Relaxed structures from a DFT study of the aqueous equilibrium [SiF(OH)3] + H2O ⇌ [SiF(OH)4]⁻ + H⁺

They can include metastable forms and fragments. Learned potentials proposed many of the starting structures.

A dissolved species (1 F, 3 H, 3 O and 1 Si atoms, singlet), relaxed in B3LYP-D4 in a continuum of water:
8
pbc="F F F"
Si -0.032 -0.151 -0.209
F -0.569 -1.387 -1.084
O -0.459 1.249 -0.906
O -0.699 -0.44 1.245
O 1.588 -0.113 -0.233
H -0.535 0.17 1.981
H 2.099 -0.82 0.19
H -1.394 1.491 -0.983

A dissolved species (1 F, 3 H, 3 O and 1 Si atoms, singlet), relaxed in B3LYP-D4 in a continuum of water:
8
pbc="F F F"
Si -0.045 0.069 0.044
F -0.839 1.244 0.81
O 1.544 0.259 0.294
O -0.371 0.16 -1.54
O -0.532 -1.361 0.63
H 1.905 0.268 1.195
H -0.195 0.976 -2.034
H -1.468 -1.615 0.601

A dissolved species (1 F, 3 H, 3 O and 1 Si atoms, singlet), relaxed in B3LYP-D4 in a continuum of water:
8
pbc="F F F"
Si -0.032 0.003 0.176
F -0.726 1.255 0.919
O 1.557 0.025 0.499
O -0.433 0.092 -1.395
O -0.55 -1.393 0.808
H 2.112 0.754 0.185
H -0.464 0.946 -1.854
H -1.463 -1.683 0.663

A dissolved species (1 F, 3 H, 3 O and 1 Si atoms, singlet), relaxed in B3LYP-D4 in a continuum of water:
8
pbc="F F F"
Si -0.075 -0.354 -0.116
F -0.402 -1.68 -0.956
O 1.357 0.122 -0.721
O -1.254 0.748 -0.29
O -0.059 -0.858 1.425
H -1.294 1.299 -1.088
H -0.044 -0.216 2.152
H 1.772 0.939 -0.405

A dissolved species (1 F, 3 H, 3 O and 1 Si atoms, singlet), relaxed in B3LYP-D4 in a continuum of water:
8
pbc="F F F"
Si 0.036 -0.261 -0.048
F 0.358 -1.594 -0.887
O 1.217 -0.237 1.063
O -0.008 1.006 -1.062
O -1.407 -0.388 0.676
H 1.27 0.494 1.697
H 0.759 1.227 -1.612
H -2.224 -0.247 0.172

A dissolved species (1 F, 3 H, 3 O and 1 Si atoms, singlet), relaxed in B3LYP-D4 in a continuum of water:
8
pbc="F F F"
Si 0.246 0.002 -0.29
F 1.523 0.211 -1.235
O -0.375 1.428 0.177
O -0.827 -0.744 -1.25
O 0.836 -0.881 0.94
H 0.048 1.932 0.89
H -1.738 -0.886 -0.951
H 0.288 -1.062 1.719

A dissolved species with 12 outer waters (1 F, 27 H, 15 O and 1 Si atoms, singlet), relaxed in B3LYP-D4 in a continuum of water:
44
pbc="F F F"
Si -2.536 0.84 0.513
F -3.738 1.879 0.783
O -1.369 1.228 1.568
O -2.135 1.095 -1.039
O -3.062 -0.667 0.807
H -0.76 0.497 1.901
H -1.236 0.758 -1.348
H -3.443 -1.232 0.065
O -2.088 -2.136 2.965
H -2.099 -3.081 2.749
H -2.515 -1.692 2.197
O -3.378 -0.368 -3.128
H -3.079 0.275 -2.452
H -2.539 -0.618 -3.582
O -3.98 -2.146 -1.165
H -4.941 -2.266 -1.133
H -3.812 -1.575 -1.963
O 0.857 2.922 1.195
H -0.008 2.463 1.245
H 1.417 2.403 1.814
O 1.29 -1.509 0.014
H 1.55 -2.421 -0.186
H 2.133 -0.992 0.107
O 1.976 2.139 -1.137
H 1.549 2.535 -0.329
H 2.313 2.879 -1.663
O 0.188 -0.721 2.397
H 0.544 -1.122 1.567
H -0.512 -1.341 2.717
O 0.19 0.196 -1.85
H 0.516 -0.507 -1.237
H 0.839 0.934 -1.737
O 3.354 0.232 0.347
H 3.008 0.934 -0.252
H 3.097 0.535 1.249
O 2.269 1.052 2.767
H 2.704 1.131 3.629
H 1.551 0.389 2.878
O 6.055 -0.291 0.096
H 5.1 -0.06 0.19
H 6.527 0.535 0.276
O -0.844 -0.842 -4.189
H -0.577 -1.771 -4.249
H -0.375 -0.49 -3.395

A dissolved species with 12 outer waters (1 F, 29 H, 16 O and 1 Si atoms, singlet), relaxed in B3LYP-D4 in a continuum of water:
47
pbc="F F F"
Si -0.375 0.828 -0.827
F -0.674 2.403 -0.19
O 1.257 0.899 -0.506
O -0.976 1.242 -2.309
O -1.297 0.09 0.361
H 1.511 1.456 0.267
H -1.238 2.184 -2.42
H -1.555 0.655 1.128
O -0.166 -0.877 -1.578
H 0.294 -1.604 -1.069
H 0.166 -0.929 -2.532
O -0.327 3.762 2.148
H -0.898 3.092 2.582
H -0.465 3.547 1.205
O -2.365 -3.378 2.284
H -2.945 -3.141 3.023
H -2.738 -2.903 1.5
O -3.148 -1.928 0.077
H -2.963 -2.404 -0.747
H -2.483 -1.198 0.103
O 3.162 -1.023 -0.829
H 2.629 -1.817 -0.623
H 2.505 -0.292 -0.719
O 3.411 -1.004 -3.529
H 3.383 -1.047 -2.535
H 3.908 -1.789 -3.805
O 1.868 2.103 1.91
H 1.195 2.808 2.076
H 2.73 2.509 2.084
O -0.082 -1.865 1.961
H -0.507 -1.191 1.381
H -0.836 -2.443 2.23
O 0.603 0.255 3.632
H 1.169 0.822 3.063
H 0.472 -0.575 3.12
O 1.095 -2.823 -0.247
H 0.713 -2.635 0.651
H 0.824 -3.723 -0.48
O -1.718 1.403 2.767
H -0.941 0.961 3.201
H -2.488 1.184 3.312
O 0.749 -1.052 -4.014
H 1.738 -1.087 -3.913
H 0.5 -1.896 -4.419
O -1.786 3.837 -2.796
H -1.303 4.492 -2.267
H -1.609 4.09 -3.715

A dissolved species (1 F, 4 H, 4 O and 1 Si atoms, charge -1, singlet), relaxed in B3LYP-D4 in a continuum of water:
10
pbc="F F F"
Si -0.048 0.017 -0.12
F -0.486 0.657 1.494
O 0.318 -0.563 -1.709
O 1.483 0.707 0.071
O -0.293 -1.544 0.481
O -1.327 0.907 -0.766
H 1.076 -1.163 -1.724
H 1.595 1.124 0.937
H -0.514 -1.546 1.423
H -1.804 1.404 -0.088

A dissolved species (1 F, 2 H, 3 O and 1 Si atoms, charge -1, singlet), relaxed in B3LYP-D4 in a continuum of water:
7
pbc="F F F"
Si 0.114 -0.13 -0.304
F 0.057 0.673 -1.732
O -1.343 0.229 0.415
O 1.213 0.825 0.493
O 0.441 -1.648 -0.468
H -2.051 -0.417 0.277
H 1.569 0.468 1.319

A dissolved species (1 F, 4 H, 4 O and 1 Si atoms, charge -1, singlet), relaxed in B3LYP-D4 in a continuum of water:
10
pbc="F F F"
Si -0.047 0.067 -0.094
F -0.736 1.675 -0.309
O 1.312 0.783 0.615
O -0.175 -0.179 -1.759
O -1.378 -0.277 0.894
O 0.659 -1.523 0.049
H 1.216 1.741 0.713
H -0.6 0.567 -2.204
H -1.364 -1.194 1.203
H 1.113 -1.661 0.891

A dissolved species (1 F, 4 H, 4 O and 1 Si atoms, charge -1, singlet), relaxed in B3LYP-D4 in a continuum of water:
10
pbc="F F F"
Si 0.09 -0.226 0.152
F 0.439 -1.326 1.452
O -1.526 -0.718 0.265
O 1.167 -1.119 -0.794
O 0.605 1.063 1.122
O -0.205 0.867 -1.196
H 0.843 0.781 2.017
H 1.268 -0.735 -1.677
H -2.074 -0.294 -0.409
H -0.607 1.706 -0.931

A dissolved species with 12 outer waters (1 F, 28 H, 16 O and 1 Si atoms, charge -1, singlet), relaxed in B3LYP-D4 in a continuum of water:
46
pbc="F F F"
Si 0.159 0.406 -1.001
F -0.734 1.989 -0.863
O 1.417 1.117 -0.126
O 0.057 0.533 -2.657
O -1.112 -0.231 -0.101
O 1.028 -1.087 -1.18
H 1.299 2.039 0.202
H -0.397 1.313 -3.038
H -1.055 -1.194 0.099
H 1.318 -1.514 -0.353
O 1.483 0.085 2.517
H 0.518 0.178 2.7
H 1.571 0.49 1.627
O 0.132 -2.941 -2.86
H -0.379 -2.474 -3.538
H 0.462 -2.223 -2.242
O -1.404 -4.504 -1.256
H -0.851 -3.981 -1.893
H -0.974 -5.37 -1.197
O -1.036 2.705 -4.102
H -2.005 2.711 -4.135
H -0.802 3.423 -3.469
O -1.462 3.036 1.555
H -1.361 2.653 0.657
H -1.521 2.244 2.127
O -1.283 0.398 2.561
H -1.258 0.223 1.587
H -1.733 -0.399 2.923
O -1.038 -2.825 0.879
H -0.072 -2.816 1.071
H -1.173 -3.504 0.173
O -2.425 -2.095 3.124
H -1.959 -2.471 2.337
H -2.07 -2.582 3.882
O 1.636 -2.346 1.33
H 2.348 -2.914 1.656
H 1.649 -1.525 1.889
O 1.226 3.588 1.141
H 0.293 3.482 1.447
H 1.765 3.474 1.938
O 4.004 0.212 -0.133
H 3.068 0.527 -0.155
H 3.934 -0.722 0.113
O -0.164 4.338 -2.044
H -0.332 3.539 -1.496
H -0.765 5.013 -1.696
